Relaxed structures from a DFT study of randomly placed B atoms on Si sites in NiSi (Pnma); 12.0 per 100 lattice sites, or 24% of the Si sites

They can include metastable forms, forms that only their symmetry keeps from distorting, and reference structures, such as a clean host or a free molecule. Many lattices were held, and may come from another functional. Learned potentials proposed many of the starting structures, and made any amorphous part.

A periodic cell (23 B, 96 Ni and 73 Si atoms), relaxed in PBEsol with the lattice free:
192
Lattice="0.0025 6.0737 -11.3416 -10.207 -6.0494 -5.6537 -10.2065 6.0469 5.6565" pbc="T T T"
Ni -10.306 -0.633 -15.236
Si -11.906 0.873 -14.466
B -13.719 2.295 -13.826
Si -8.539 2.246 -13.748
Ni -4.956 3.652 -13.152
Ni -10.239 3.623 -13.062
Ni -15.193 3.715 -13.134
Ni -10.21 0.987 -12.949
Ni -12.699 3.579 -12.494
Ni -12.726 1.014 -12.391
Ni -7.621 3.8 -12.393
Ni -7.655 0.612 -12.294
Si -11.183 5.312 -11.855
Si -6.018 5.377 -11.904
Si -11.116 -0.653 -11.756
Si -6.048 2.211 -11.752
Si -16.179 5.307 -11.754
B -11.162 2.312 -11.629
B -9.269 0.739 -10.975
Si -14.362 3.803 -10.962
Si -4.112 3.789 -10.993
Si -9.278 -2.185 -10.939
Si -14.399 0.787 -10.936
Si -9.366 3.713 -10.944
Ni -7.57 -0.861 -10.259
Ni -12.848 -0.784 -10.268
Ni -7.78 2.145 -10.305
Ni -17.928 5.312 -10.287
Ni -7.689 5.348 -10.327
Ni -2.609 5.424 -10.271
Ni -12.696 2.453 -10.213
Ni -12.741 5.206 -10.222
Ni -10.277 2.105 -9.69
Ni -10.204 -0.563 -9.628
Ni -5.146 2.327 -9.58
Ni -10.308 5.295 -9.609
Ni -5.148 5.295 -9.625
Ni -15.245 5.432 -9.631
Ni -10.247 -3.718 -9.528
Ni -15.251 2.297 -9.514
Si -6.802 3.769 -8.952
Si -6.669 0.725 -8.922
Si -11.974 0.822 -8.869
Si -16.911 3.822 -8.882
B -11.822 3.785 -8.918
Si -1.638 3.815 -8.933
Si -16.948 6.764 -8.853
Si -11.887 6.893 -8.883
Si -6.765 6.873 -8.878
Si -11.849 -2.188 -8.844
B -13.661 2.287 -8.181
Si -8.503 -0.788 -8.119
Si -8.681 2.22 -8.115
Si -3.449 2.281 -8.096
Si -13.579 5.191 -8.089
Si -18.879 5.276 -8.056
Si -8.62 5.282 -8.116
B -13.692 8.212 -8.148
B -8.583 8.372 -8.113
Si -13.785 -0.744 -7.957
Si -3.53 5.368 -8.043
Ni -10.284 3.77 -7.583
Ni -10.077 6.918 -7.469
Ni -10.173 9.824 -7.516
Ni -10.243 0.569 -7.364
Ni -15.287 1.042 -7.382
Ni -15.253 3.7 -7.392
Ni -5.186 3.766 -7.375
Ni -15.287 6.636 -7.36
Ni -5.08 6.883 -7.408
Ni -10.224 -2.193 -7.333
Ni -5.109 0.964 -7.323
Ni -12.709 3.549 -6.852
Ni -12.723 9.6 -6.921
Ni -12.762 0.905 -6.759
Ni -17.738 3.71 -6.755
Ni -12.801 6.927 -6.769
Ni -7.739 9.936 -6.84
Ni -12.646 -2.385 -6.723
Ni -7.616 -2.277 -6.687
Ni -7.55 0.86 -6.714
Ni -7.64 3.759 -6.726
Ni -2.545 3.824 -6.729
Ni -7.573 6.786 -6.749
Si -11.299 11.389 -6.265
Si -11.137 5.275 -6.16
Si -6.022 -0.715 -6.062
B -16.249 5.185 -6.067
B -6.089 5.3 -6.097
Si -6.09 8.389 -6.053
B -11.122 -3.735 -6.046
B -11.188 -0.737 -6.033
Si -10.989 2.289 -6.047
B -16.21 2.373 -5.976
B -6.099 2.359 -6.035
Si -11.087 8.298 -6.032
Si -9.387 -5.254 -5.367
Si -14.324 -2.261 -5.261
Si -9.439 -2.231 -5.254
Si -9.263 0.721 -5.266
Si -14.483 0.855 -5.253
Si -14.374 3.698 -5.35
B -9.182 3.749 -5.32
Si -4.386 3.851 -5.321
Si -9.376 9.944 -5.313
Si -4.136 0.764 -5.22
Si -14.512 6.652 -5.231
Si -9.227 6.74 -5.25
Ni -7.666 2.404 -4.691
Ni -7.623 5.18 -4.668
Ni -12.734 -3.829 -4.648
Ni -7.74 -3.804 -4.588
Ni -7.71 -0.822 -4.55
Ni -12.677 -0.552 -4.619
Ni -2.662 2.419 -4.568
Ni -17.78 2.465 -4.576
Ni -12.784 5.275 -4.621
Ni -12.807 8.218 -4.587
Ni -7.76 8.448 -4.595
Ni -12.692 2.131 -4.535
Ni -10.114 5.081 -3.992
Ni -10.277 -3.822 -3.923
Ni -15.333 -0.792 -3.915
Ni -10.316 -0.655 -3.858
Ni -5.079 2.27 -3.887
Ni -15.436 2.407 -3.887
Ni -10.085 2.371 -3.933
Ni -15.432 5.04 -3.906
Ni -5.184 5.384 -3.893
Ni -10.151 8.341 -3.876
Ni -5.143 -0.671 -3.833
Si -11.886 -2.276 -3.3
Si -16.964 0.738 -3.285
B -11.736 0.814 -3.263
Si -1.683 0.806 -3.295
Si -6.811 0.869 -3.261
Si -6.797 6.909 -3.27
Si -6.649 -2.337 -3.231
Si -11.805 3.739 -3.206
Si -6.7 3.732 -3.203
Si -11.71 6.724 -3.241
B -16.969 3.778 -3.136
Si -13.648 2.221 -2.456
B -8.548 2.274 -2.544
B -3.464 2.327 -2.535
B -8.53 8.405 -2.511
Si -13.599 -0.724 -2.415
Si -18.727 2.329 -2.448
Si -13.791 5.287 -2.42
Si -8.657 -0.712 -2.348
Si -3.427 -0.736 -2.342
Si -8.525 5.293 -2.333
Ni -15.266 0.751 -1.786
Ni -10.241 0.934 -1.845
Ni -5.047 1.018 -1.756
Ni -10.044 3.619 -1.768
Ni -10.029 6.976 -1.759
Ni -10.122 9.701 -1.798
Ni -5.014 3.562 -1.713
Ni -15.38 3.687 -1.747
Ni -17.888 0.599 -1.166
Ni -2.504 1.064 -1.164
Ni -7.623 0.987 -1.137
Ni -7.544 3.548 -1.118
Ni -12.751 3.806 -1.05
Ni -12.704 6.755 -1.06
Ni -7.56 7.107 -1.115
Ni -12.832 0.797 -0.909
Si -6.055 5.308 -0.56
Si -11.033 5.289 -0.436
Si -16.206 2.113 -0.314
Si -11.19 2.29 -0.299
B -5.997 2.262 -0.32
Si -11.16 8.339 -0.341
Si -4.24 0.852 0.348
Si -9.295 0.789 0.391
Si -9.22 3.736 0.399
B -14.274 0.717 0.476
Si -14.461 3.75 0.468
Si -9.17 6.868 0.469
Ni -7.584 2.261 1.024
Ni -7.658 5.244 1.029
Ni -12.694 5.101 1.157
Ni -12.781 2.459 1.254
Ni -15.187 2.021 1.814
Ni -5.076 2.32 1.807
Ni -10.168 5.249 1.823
Ni -10.192 2.319 1.851
B -11.71 3.795 2.456
Si -6.818 3.761 2.488
B -8.643 5.263 3.191
Ni -10.188 6.879 3.851

A periodic cell (23 B, 96 Ni and 73 Si atoms), relaxed in PBEsol with the lattice free:
192
Lattice="-0.0094 -0.0025 -11.2481 -10.1808 -9.1896 -0.0105 -10.1715 9.1808 -0.0067" pbc="T T T"
B -9.325 -5.362 -10.939
B -14.313 -5.285 -10.936
Si -4.102 -2.357 -10.862
B -14.276 0.746 -10.888
B -9.274 6.794 -10.908
Si -9.408 -8.326 -10.785
Si -9.297 -2.349 -10.757
Si -9.273 0.835 -10.791
Si -14.294 3.723 -10.831
Si -9.385 3.922 -10.838
Si -14.266 -2.329 -10.711
Si -4.126 0.897 -10.746
Ni -7.807 -6.748 -10.198
Ni -12.72 -6.602 -10.243
Ni -7.775 -4.058 -10.21
Ni -17.95 -0.934 -10.244
Ni -2.567 -0.77 -10.218
Ni -7.693 -0.748 -10.184
Ni -7.644 2.567 -10.168
Ni -12.616 5.208 -10.194
Ni -12.767 -3.957 -10.06
Ni -12.758 -0.618 -10.126
Ni -12.727 2.169 -10.097
Ni -7.671 5.305 -10.123
Ni -10.311 -6.579 -9.613
Ni -15.222 -0.597 -9.569
Ni -5.126 2.606 -9.558
Ni -10.201 5.515 -9.581
Ni -10.202 8.237 -9.606
Ni -10.352 -3.98 -9.496
Ni -5.103 -3.849 -9.51
Ni -10.347 -0.753 -9.48
Ni -5.147 -0.811 -9.505
Ni -15.211 2.062 -9.539
Ni -15.212 -4.056 -9.426
Ni -10.388 2.326 -9.447
Si -1.566 0.845 -8.997
B -11.851 -2.358 -8.905
Si -6.773 -2.393 -8.894
Si -16.767 -2.329 -8.881
Si -16.975 0.731 -8.888
Si -6.681 0.913 -8.943
B -11.839 3.77 -8.855
Si -6.587 -5.441 -8.793
B -11.838 0.752 -8.787
Si -11.835 6.875 -8.822
B -11.938 -5.248 -8.726
B -6.674 3.883 -8.742
B -13.608 -3.954 -8.153
Si -13.487 -0.829 -8.05
Si -8.664 2.397 -8.067
Si -3.373 2.43 -8.117
Si -13.512 5.243 -8.095
Si -8.591 -6.801 -8.02
Si -8.658 -3.896 -8.038
Si -18.806 -0.874 -8.04
Si -8.558 -0.752 -7.991
Si -3.546 -0.803 -7.975
Si -13.565 2.345 -8.017
Si -8.479 5.257 -8.017
Ni -10.285 -2.297 -7.48
Ni -10.277 0.702 -7.473
Ni -10.149 -8.359 -7.431
Ni -10.306 -5.396 -7.426
Ni -15.132 -2.368 -7.394
Ni -15.188 0.71 -7.375
Ni -5.062 0.984 -7.381
Ni -10.362 4.025 -7.426
Ni -5.088 -2.512 -7.337
Ni -5.077 3.748 -7.319
Ni -10.177 6.67 -7.272
Ni -15.198 4.003 -7.188
Ni -12.73 -2.58 -6.885
Ni -12.815 -5.217 -6.724
Ni -7.554 -2.443 -6.687
Ni -17.756 -2.308 -6.656
Ni -17.863 0.716 -6.696
Ni -12.768 0.782 -6.66
Ni -2.54 0.776 -6.748
Ni -7.493 0.959 -6.73
Ni -7.477 3.69 -6.696
Ni -12.637 6.819 -6.655
Ni -7.495 -5.274 -6.631
Ni -12.743 3.843 -6.567
Si -5.986 -0.759 -6.162
Si -11.259 -0.821 -6.068
Si -0.89 -0.72 -6.078
Si -11.138 2.301 -6.114
Si -11.153 -6.918 -6.039
Si -11.1 -3.861 -6.01
B -6.033 -3.829 -5.964
Si -16.138 -0.765 -6.017
Si -16.073 2.264 -6.024
B -5.924 2.407 -5.982
B -11.137 5.316 -5.959
Si -5.936 5.304 -5.986
B -14.393 -5.363 -5.355
B -19.442 0.749 -5.341
B -14.354 0.788 -5.311
Si -9.219 0.78 -5.339
Si -4.261 0.898 -5.252
Si -9.309 3.822 -5.314
Si -9.257 -5.446 -5.202
Si -4.191 -2.367 -5.204
Si -14.222 -2.271 -5.176
Si -9.273 -2.248 -5.232
B -14.243 3.689 -5.209
Si -9.314 6.94 -5.15
Ni -12.84 -4.015 -4.559
Ni -7.604 -3.85 -4.608
Ni -17.912 -0.656 -4.562
Ni -7.625 -0.739 -4.609
Ni -17.911 2.085 -4.636
Ni -2.633 2.338 -4.565
Ni -7.575 2.379 -4.617
Ni -12.7 5.316 -4.643
Ni -7.704 5.369 -4.561
Ni -2.55 -0.569 -4.502
Ni -12.804 -0.481 -4.461
Ni -12.782 2.101 -4.538
Ni -5.109 -4.079 -4.046
Ni -15.184 2.229 -3.957
Ni -5.111 2.544 -3.984
Ni -10.289 -7.125 -3.944
Ni -15.181 -3.948 -3.901
Ni -10.23 -3.83 -3.886
Ni -5.065 -0.739 -3.88
Ni -15.232 -0.637 -3.908
Ni -10.316 -0.631 -3.902
Ni -10.272 2.146 -3.903
Ni -10.151 5.313 -3.871
Ni -10.261 8.722 -3.933
Si -6.742 -5.496 -3.282
Si -11.907 -2.331 -3.316
Si -6.657 -2.325 -3.268
Si -6.659 0.848 -3.255
Si -11.758 3.774 -3.305
Si -11.69 6.919 -3.307
Si -11.779 -5.399 -3.175
Si -16.878 -2.303 -3.229
Si -6.757 3.948 -3.152
Si -16.856 0.738 -3.137
B -11.8 0.799 -3.141
B -1.662 0.845 -3.145
Si -8.582 -6.984 -2.46
B -13.603 -3.893 -2.504
Si -13.66 5.324 -2.535
B -8.547 5.356 -2.499
Si -8.587 -3.872 -2.409
Si -8.559 -0.733 -2.427
Si -13.521 2.273 -2.397
Si -3.459 2.323 -2.43
Si -8.626 2.362 -2.4
Si -18.885 -0.815 -2.33
Si -13.601 -0.787 -2.321
Si -3.331 -0.711 -2.345
Ni -15.153 -2.468 -1.778
Ni -10.18 -2.282 -1.785
Ni -5.008 -2.294 -1.769
Ni -10.247 0.72 -1.793
Ni -15.225 3.713 -1.782
Ni -4.934 4.015 -1.759
Ni -10.301 -8.252 -1.713
Ni -10.165 -5.564 -1.653
Ni -15.161 0.777 -1.676
Ni -5.021 0.797 -1.727
Ni -10.134 4.053 -1.727
Ni -10.091 6.574 -1.661
Ni -7.695 -5.425 -1.054
Ni -12.736 -5.284 -1.07
Ni -12.716 -2.537 -1.137
Ni -7.616 -2.328 -1.059
Ni -12.596 3.976 -1.087
Ni -7.662 3.995 -1.095
Ni -12.566 6.693 -1.078
Ni -7.704 6.714 -1.054
Ni -17.823 0.728 -0.999
Ni -12.72 0.774 -0.979
Ni -7.584 0.852 -1.047
Ni -2.442 0.917 -1.024
Si -11.112 2.346 -0.457
Si -11.032 8.317 -0.514
Si -11.046 -3.94 -0.377
Si -6.023 -3.898 -0.434
Si -16.176 -0.868 -0.435
Si -11.165 -0.829 -0.402
Si -6.004 -0.755 -0.413
Si -5.95 2.474 -0.445
B -11.135 -6.807 -0.327
Si -16.191 2.23 -0.338
Si -5.935 5.323 -0.271
B -11.044 5.352 -0.296

A periodic cell (23 B, 96 Ni and 73 Si atoms), relaxed in PBEsol with the lattice free:
192
Lattice="5.1057 -0.0077 -11.3074 10.2236 6.0483 5.6636 5.1194 -12.1049 -0.0027" pbc="T T T"
Si 6.092 -2.18 -10.835
Ni 7.783 -7.072 -10.246
Ni 7.593 -3.801 -10.228
Ni 7.563 -0.52 -10.188
Ni 10.261 -9.878 -9.552
Ni 10.092 -3.784 -9.601
Ni 10.143 -6.977 -9.516
Ni 5.221 -0.512 -9.503
Si 8.565 -5.395 -8.936
Si 8.465 -2.152 -8.909
B 8.674 -8.408 -8.796
B 13.651 -8.399 -8.84
Si 8.51 0.916 -8.778
Si 11.764 -3.865 -8.167
B 11.772 -9.892 -8.126
Si 6.796 -7.02 -8.132
Si 11.912 -6.926 -8.057
Si 11.886 -0.766 -8.076
B 6.745 -0.595 -8.108
Si 6.7 -3.791 -7.966
Ni 15.232 -8.424 -7.473
Ni 10.238 -8.499 -7.427
Ni 10.216 -5.46 -7.4
Ni 10.222 -2.245 -7.435
Ni 5.22 -1.951 -7.361
Ni 10.31 0.799 -7.426
Ni 15.337 -5.056 -7.342
Ni 5.114 0.761 -7.341
Ni 12.727 -8.584 -6.819
Ni 7.656 -2.087 -6.776
Ni 7.559 0.769 -6.756
Ni 7.748 -5.481 -6.745
Ni 12.893 -5.144 -6.72
Ni 12.736 -2.429 -6.701
Ni 12.863 0.802 -6.739
Ni 12.892 3.868 -6.728
Ni 7.972 -8.283 -6.636
Si 14.322 -6.82 -6.168
Si 14.54 2.276 -6.15
Si 9.265 -3.775 -6.11
B 9.297 -9.921 -6.024
B 9.364 -6.803 -6.026
B 14.376 -3.698 -6.002
Si 14.327 -0.861 -6.048
B 4.146 -0.692 -5.975
Si 9.334 -0.732 -6.035
Si 9.266 2.175 -5.981
Si 14.48 5.41 -5.914
Si 16.277 -2.336 -5.371
Si 6.188 -8.329 -5.282
Si 10.973 -8.346 -5.308
Si 11.169 -5.265 -5.304
B 11.126 -2.359 -5.338
Si 5.83 0.67 -5.269
Si 11.132 3.79 -5.338
Si 5.981 -5.35 -5.22
Si 16.183 -5.174 -5.202
Si 6.066 -2.276 -5.226
Si 16.327 0.556 -5.192
Si 11.251 0.7 -5.162
Ni 7.692 -9.961 -4.653
Ni 12.699 -6.866 -4.61
Ni 17.807 -6.779 -4.575
Ni 7.801 -6.634 -4.591
Ni 12.784 -3.604 -4.608
Ni 7.61 -0.69 -4.565
Ni 7.533 2.177 -4.567
Ni 12.829 2.349 -4.589
Ni 7.658 -3.967 -4.532
Ni 17.937 -3.661 -4.528
Ni 12.683 -1.057 -4.526
Ni 2.584 -0.85 -4.545
Ni 10.173 -3.724 -3.976
Ni 10.13 -9.903 -3.898
Ni 4.99 -6.971 -3.887
Ni 15.26 -6.856 -3.911
Ni 10.15 -6.686 -3.912
Ni 4.967 -3.711 -3.871
Ni 15.221 -3.614 -3.881
Ni 10.236 -0.977 -3.941
Ni 15.207 -0.973 -3.869
Ni 4.979 -0.877 -3.863
Ni 15.338 2.2 -3.907
Ni 10.242 2.309 -3.862
Si 8.605 -8.324 -3.306
Si 13.704 -5.26 -3.288
Si 13.692 0.655 -3.289
Si 13.645 -8.364 -3.208
B 8.628 -5.254 -3.186
Si 18.805 -5.248 -3.173
Si 8.547 -2.332 -3.199
B 3.421 -2.21 -3.183
Si 8.701 0.713 -3.188
Si 13.84 3.891 -3.228
B 13.656 -2.329 -3.146
Si 3.375 0.649 -3.147
Si 6.825 -6.699 -2.515
Si 11.871 -3.717 -2.512
B 1.692 -0.721 -2.526
Si 6.701 -9.81 -2.411
Si 11.763 -6.762 -2.371
Si 16.906 -6.805 -2.395
Si 6.658 -3.815 -2.384
Si 17.035 -3.674 -2.358
Si 11.829 -0.828 -2.371
Si 6.765 2.17 -2.391
Si 11.939 2.324 -2.37
Si 6.726 -0.763 -2.346
Ni 10.279 -8.431 -1.758
Ni 5.06 -8.183 -1.797
Ni 15.395 -5.211 -1.757
Ni 10.136 -5.078 -1.778
Ni 15.235 -2.301 -1.791
Ni 4.994 -2.237 -1.801
Ni 5.053 -5.494 -1.728
Ni 15.37 0.619 -1.749
Ni 5.114 0.788 -1.737
Ni 10.18 3.638 -1.679
Ni 10.218 -2.338 -1.586
Ni 10.27 0.81 -1.606
Ni 2.563 -2.048 -1.176
Ni 7.707 -8.274 -1.112
Ni 7.769 -5.23 -1.058
Ni 12.786 -5.236 -1.058
Ni 12.779 -8.357 -1.03
Ni 17.947 -5.349 -0.964
Ni 7.828 -2.304 -1.014
Ni 12.713 -2.34 -1.007
Ni 2.44 0.681 -1.035
Ni 7.904 0.733 -0.969
Ni 12.803 0.727 -1.031
Ni 12.935 3.948 -1.029
Si 9.373 -6.823 -0.48
Si 4.06 -3.839 -0.506
Si 14.425 2.316 -0.472
Si 14.437 -6.747 -0.38
Si 9.241 -9.833 -0.349
B 4.222 -6.868 -0.335
Si 14.44 -3.799 -0.326
B 9.328 -3.747 -0.326
Si 14.33 -0.853 -0.336
B 9.415 -0.844 -0.322
Si 4.18 -0.682 -0.333
B 9.325 2.267 -0.323
B 11.187 -8.366 0.307
Si 5.965 -8.301 0.306
B 11.05 -2.247 0.3
B 6.036 -11.244 0.393
Si 6.016 -5.409 0.413
B 16.349 -5.256 0.371
Si 11.082 -5.229 0.428
Si 6.041 -2.276 0.356
Si 11.115 3.8 0.386
Si 11.138 0.689 0.487
Si 6.132 0.839 0.452
Ni 12.621 -6.907 1.008
Ni 7.705 -3.808 0.986
Ni 7.77 -0.8 1.004
Ni 7.747 2.407 1.012
Ni 7.573 -9.738 1.141
Ni 7.701 -6.987 1.112
Ni 12.728 -3.6 1.117
Ni 12.655 -1.06 1.176
Ni 12.782 2.427 1.151
Ni 10.153 -7.074 1.657
Ni 15.508 -6.597 1.718
Ni 15.324 -3.792 1.741
Ni 10.23 -3.597 1.652
Ni 10.283 -0.965 1.736
Ni 5.065 2.472 1.715
Ni 5.067 -0.716 1.773
Ni 10.254 2.292 1.793
Si 8.706 -5.332 2.336
Si 13.688 -5.306 2.357
Si 13.599 0.63 2.354
Si 8.7 0.739 2.353
Si 8.729 3.925 2.41
Si 8.554 -2.319 2.457
B 13.701 -2.286 2.509
B 11.854 -0.859 3.14
Si 11.729 -6.796 3.214
Si 11.956 -3.66 3.212
Si 6.806 2.354 3.169
Si 11.926 2.276 3.327
Ni 15.433 -5.408 3.873
Ni 10.262 -2.32 3.896
Ni 10.372 0.555 3.871
Ni 10.397 4.011 3.891
Ni 12.903 -2.068 4.477
Ni 12.831 0.458 4.544
Ni 12.777 -5.319 4.59
Si 14.455 -3.831 5.197

A periodic cell (96 Ni and 96 Si atoms), relaxed in PBEsol with the lattice free:
192
Lattice="-0.0003 6.6101 -11.1523 -10.286 -6.6018 -5.5715 -10.2864 6.6024 5.5714" pbc="T T T"
Ni -10.332 -0.818 -14.982
Si -11.932 0.833 -14.398
Si -13.784 2.483 -13.477
Si -8.641 2.483 -13.477
Ni -10.24 0.832 -12.892
Ni -15.384 4.134 -12.893
Ni -10.24 4.134 -12.893
Ni -5.098 4.134 -12.893
Ni -12.812 0.832 -12.195
Ni -7.669 0.832 -12.195
Ni -12.812 4.134 -12.196
Ni -7.669 4.134 -12.196
Si -11.211 -0.819 -11.61
Si -11.212 2.483 -11.611
Si -6.069 2.483 -11.611
Si -16.356 5.785 -11.613
Si -11.212 5.785 -11.613
Si -6.069 5.785 -11.613
Si -9.36 -2.472 -10.687
Si -14.503 0.831 -10.689
Si -9.36 0.831 -10.689
Si -14.504 4.133 -10.69
Si -9.361 4.133 -10.69
Si -4.217 4.133 -10.69
Ni -12.903 -0.82 -10.103
Ni -7.761 -0.82 -10.103
Ni -12.904 2.482 -10.105
Ni -7.761 2.482 -10.105
Ni -18.047 5.784 -10.107
Ni -12.904 5.784 -10.107
Ni -7.761 5.783 -10.107
Ni -2.617 5.783 -10.106
Ni -10.332 -4.123 -9.405
Ni -10.332 -0.82 -9.407
Ni -15.475 2.482 -9.408
Ni -10.332 2.482 -9.408
Ni -5.189 2.482 -9.408
Ni -15.475 5.784 -9.41
Ni -10.332 5.784 -9.41
Ni -5.189 5.784 -9.41
Si -11.932 -2.471 -8.822
Si -11.931 0.831 -8.823
Si -6.789 0.831 -8.823
Si -17.075 4.133 -8.825
Si -11.932 4.133 -8.825
Si -6.788 4.133 -8.824
Si -1.645 4.133 -8.825
Si -17.075 7.435 -8.827
Si -11.932 7.435 -8.827
Si -6.789 7.435 -8.827
Si -13.784 -0.822 -7.901
Si -8.641 -0.822 -7.901
Si -13.783 2.48 -7.902
Si -8.64 2.48 -7.902
Si -3.497 2.48 -7.902
Si -18.927 5.782 -7.904
Si -13.784 5.782 -7.904
Si -8.641 5.782 -7.904
Si -3.498 5.782 -7.904
Si -13.784 9.085 -7.906
Si -8.641 9.084 -7.906
Ni -10.24 -2.473 -7.315
Ni -15.383 0.83 -7.316
Ni -10.24 0.83 -7.316
Ni -5.097 0.83 -7.316
Ni -15.384 4.131 -7.318
Ni -10.241 4.132 -7.318
Ni -5.097 4.131 -7.318
Ni -15.384 7.434 -7.32
Ni -10.241 7.434 -7.32
Ni -5.097 7.434 -7.32
Ni -10.241 10.736 -7.322
Ni -12.812 -2.473 -6.619
Ni -7.669 -2.473 -6.619
Ni -12.812 0.83 -6.62
Ni -7.669 0.83 -6.62
Ni -17.955 4.132 -6.622
Ni -12.812 4.132 -6.622
Ni -7.669 4.132 -6.622
Ni -2.526 4.132 -6.622
Ni -12.812 7.434 -6.624
Ni -7.669 7.434 -6.624
Ni -12.812 10.736 -6.625
Ni -7.669 10.736 -6.625
Si -11.212 -4.124 -6.034
Si -11.212 -0.822 -6.035
Si -6.069 -0.822 -6.035
Si -16.355 2.481 -6.036
Si -11.212 2.481 -6.036
Si -6.069 2.481 -6.036
Si -16.355 5.783 -6.038
Si -11.212 5.783 -6.038
Si -6.069 5.783 -6.038
Si -11.213 9.085 -6.04
Si -6.069 9.085 -6.04
Si -11.213 12.387 -6.041
Si -9.36 -5.777 -5.111
Si -14.503 -2.474 -5.113
Si -9.36 -2.475 -5.113
Si -14.504 0.828 -5.114
Si -9.361 0.828 -5.114
Si -4.217 0.828 -5.114
Si -14.503 4.13 -5.116
Si -9.36 4.13 -5.116
Si -4.217 4.13 -5.116
Si -14.503 7.433 -5.117
Si -9.36 7.433 -5.118
Si -9.361 10.735 -5.119
Ni -12.904 -4.126 -4.527
Ni -7.761 -4.126 -4.528
Ni -12.904 -0.823 -4.529
Ni -7.761 -0.823 -4.529
Ni -18.047 2.479 -4.53
Ni -12.904 2.479 -4.53
Ni -7.761 2.479 -4.53
Ni -2.617 2.479 -4.53
Ni -12.904 5.782 -4.532
Ni -7.761 5.782 -4.532
Ni -12.904 9.084 -4.533
Ni -7.761 9.084 -4.533
Ni -10.332 -4.126 -3.831
Ni -15.475 -0.823 -3.832
Ni -10.332 -0.823 -3.832
Ni -5.189 -0.823 -3.832
Ni -15.475 2.48 -3.834
Ni -10.332 2.48 -3.834
Ni -5.189 2.48 -3.834
Ni -15.475 5.782 -3.836
Ni -10.332 5.782 -3.836
Ni -5.189 5.781 -3.835
Ni -10.332 9.084 -3.837
Si -17.075 4.131 -3.25
Si -11.932 4.131 -3.25
Si -6.789 4.131 -3.25
Si -11.932 7.433 -3.251
Si -6.788 7.433 -3.251
Si -11.931 -2.474 -3.247
Si -6.788 -2.475 -3.247
Si -17.075 0.828 -3.248
Si -11.932 0.828 -3.249
Si -6.789 0.828 -3.249
Si -1.645 0.828 -3.248
Si -13.783 -0.825 -2.326
Si -8.64 -0.825 -2.326
Si -3.497 -0.825 -2.326
Si -18.927 2.478 -2.328
Si -13.784 2.477 -2.328
Si -8.641 2.477 -2.328
Si -3.498 2.477 -2.328
Si -13.784 5.78 -2.329
Si -8.641 5.78 -2.329
Si -8.64 9.082 -2.331
Ni -15.384 0.826 -1.742
Ni -10.24 0.826 -1.742
Ni -5.097 0.826 -1.742
Ni -15.383 4.129 -1.744
Ni -10.24 4.129 -1.744
Ni -5.097 4.129 -1.744
Ni -10.241 7.432 -1.745
Ni -10.241 10.733 -1.747
Ni -17.955 0.827 -1.046
Ni -12.812 0.827 -1.046
Ni -7.669 0.827 -1.046
Ni -2.526 0.827 -1.046
Ni -12.812 4.129 -1.047
Ni -7.669 4.129 -1.047
Ni -12.812 7.432 -1.048
Ni -7.669 7.432 -1.048
Si -16.355 2.478 -0.463
Si -11.212 2.478 -0.462
Si -6.069 2.478 -0.462
Si -11.212 5.78 -0.463
Si -6.069 5.78 -0.463
Si -11.212 9.083 -0.465
Si -14.503 0.825 0.46
Si -9.36 0.825 0.46
Si -4.217 0.825 0.46
Si -14.503 4.128 0.459
Si -9.36 4.127 0.459
Si -9.361 7.43 0.458
Ni -12.904 2.476 1.044
Ni -7.761 2.476 1.044
Ni -12.904 5.779 1.043
Ni -7.761 5.779 1.043
Ni -15.475 2.476 1.74
Ni -10.332 2.476 1.74
Ni -5.189 2.476 1.74
Ni -10.332 5.779 1.739
Si -11.932 4.128 2.324
Si -6.789 4.127 2.324
Si -8.64 5.777 3.245
Ni -10.241 7.428 3.829
